Relaxed point defects in Lu2O2Se (P63/mmc)

Each is one defect in a periodic cell, named by the atoms that it adds and removes. Nearby atoms may have rearranged, and its site needn't be the most stable one. Unless it was free, the lattice is the bulk crystal's, which may come from another functional.

N in place of one O atom (Lu64NO63Se32, charge -1), relaxed in r2SCAN+rVV10:
160
Lattice="0 0 13.3445 14.9012 0 0 7.4506 12.9048 0" pbc="T T T"
O 1.864 1.074 0.849
O 5.591 1.074 0.848
O 9.311 1.074 0.848
O 13.038 1.074 0.848
O 3.728 4.303 0.849
O 7.451 4.301 0.846
O 11.174 4.303 0.849
O 14.902 4.303 0.849
O 5.588 7.528 0.845
O 9.314 7.528 0.845
O 13.039 7.531 0.848
O 16.764 7.531 0.848
O 7.451 10.751 0.849
O 11.179 10.752 0.849
O 18.624 10.752 0.849
O 14.902 10.754 0.851
Lu 3.723 2.149 1.402
Lu 7.451 2.15 1.396
Lu 11.179 2.149 1.402
Lu 14.901 2.15 1.41
Lu 5.588 5.376 1.395
Lu 9.314 5.376 1.395
Lu 13.041 5.374 1.403
Lu 16.763 5.375 1.403
Lu 7.451 8.603 1.394
Lu 11.177 8.603 1.396
Lu 14.902 8.603 1.399
Lu 18.626 8.603 1.396
Lu 9.313 11.831 1.403
Lu 13.038 11.83 1.4
Lu 16.765 11.83 1.4
Lu 20.49 11.831 1.403
Se 7.451 0 3.338
Se 1.867 3.228 3.335
Se 5.595 3.227 3.333
Se 9.307 3.228 3.333
Se 13.035 3.228 3.335
Se 3.731 6.458 3.333
Se 7.451 6.453 3.336
Se 11.172 6.458 3.333
Se 14.902 6.464 3.327
Se 5.587 9.672 3.333
Se 9.316 9.671 3.333
Se 13.039 9.679 3.338
Se 16.765 9.679 3.338
Se 7.451 12.901 3.335
Se 11.186 12.899 3.327
Se 18.618 12.9 3.327
Lu 3.73 2.149 5.276
Lu 7.451 2.148 5.279
Lu 11.173 2.149 5.276
Lu 14.902 2.15 5.341
Lu 5.588 5.376 5.279
Lu 9.314 5.376 5.279
Lu 13.038 5.379 5.275
Lu 16.766 5.379 5.275
Lu 7.451 8.603 5.28
Lu 11.178 8.604 5.279
Lu 14.902 8.603 5.278
Lu 18.626 8.604 5.279
Lu 9.315 11.827 5.274
Lu 13.039 11.829 5.278
Lu 16.765 11.829 5.278
Lu 20.488 11.827 5.275
O 1.914 1.046 5.792
O 12.989 1.047 5.792
O 5.595 1.071 5.826
O 9.308 1.071 5.825
O 3.734 4.305 5.82
O 7.451 4.3 5.827
O 11.169 4.305 5.82
O 14.902 4.36 5.792
O 5.588 7.528 5.828
O 9.315 7.528 5.828
O 13.04 7.535 5.825
O 16.764 7.535 5.825
O 7.451 10.745 5.819
O 11.183 10.751 5.824
O 14.902 10.754 5.826
O 18.621 10.751 5.824
O 3.738 2.164 7.516
O 7.451 2.151 7.522
O 11.163 2.164 7.515
N 14.902 2.152 7.517
O 5.591 5.378 7.521
O 9.311 5.378 7.521
O 13.021 5.382 7.515
O 16.782 5.382 7.515
O 7.451 8.601 7.522
O 11.175 8.604 7.522
O 14.902 8.603 7.52
O 18.628 8.604 7.522
O 9.309 11.813 7.514
O 13.038 11.83 7.52
O 16.765 11.83 7.52
O 20.495 11.813 7.514
Lu 1.824 1.098 8.054
Lu 5.58 1.079 8.07
Lu 9.322 1.079 8.07
Lu 13.077 1.098 8.054
Lu 3.72 4.298 8.066
Lu 7.451 4.3 8.07
Lu 11.182 4.298 8.066
Lu 14.901 4.259 8.054
Lu 5.588 7.529 8.071
Lu 9.315 7.529 8.071
Lu 13.04 7.521 8.069
Lu 16.763 7.521 8.069
Lu 7.451 10.762 8.066
Lu 11.168 10.762 8.069
Lu 14.902 10.755 8.068
Lu 18.635 10.762 8.069
Se 7.451 -0.001 10.012
Se 1.878 3.235 10.037
Se 5.591 3.228 10.014
Se 9.312 3.228 10.014
Se 13.024 3.236 10.037
Se 3.728 6.453 10.014
Se 7.452 6.452 10.011
Se 11.174 6.453 10.014
Se 14.902 6.455 10.017
Se 5.589 9.676 10.014
Se 9.314 9.676 10.014
Se 13.04 9.68 10.011
Se 16.764 9.68 10.011
Se 7.451 12.887 10.037
Se 11.179 12.903 10.017
Se 18.625 12.904 10.017
Lu 1.861 1.077 11.945
Lu 5.586 1.075 11.95
Lu 9.317 1.075 11.95
Lu 13.042 1.077 11.945
Lu 7.452 4.301 11.95
Lu 14.903 4.299 11.946
Lu 5.588 7.529 11.948
Lu 9.316 7.529 11.949
Lu 13.042 7.527 11.95
Lu 16.762 7.527 11.95
Lu 3.722 4.3 11.951
Lu 11.181 4.3 11.951
Lu 7.452 10.759 11.951
Lu 11.177 10.758 11.95
Lu 14.902 10.755 11.953
Lu 18.628 10.758 11.95
O 3.731 2.149 12.508
O 11.172 2.15 12.508
O 7.451 2.151 12.5
O 14.902 2.151 12.51
O 5.591 5.379 12.5
O 9.312 5.379 12.5
O 13.038 5.382 12.508
O 16.766 5.382 12.509
O 7.451 8.6 12.499
O 11.177 8.604 12.5
O 14.902 8.606 12.504
O 18.627 8.604 12.5
O 9.318 11.826 12.508
O 13.042 11.829 12.504
O 16.763 11.829 12.504
O 20.486 11.826 12.508
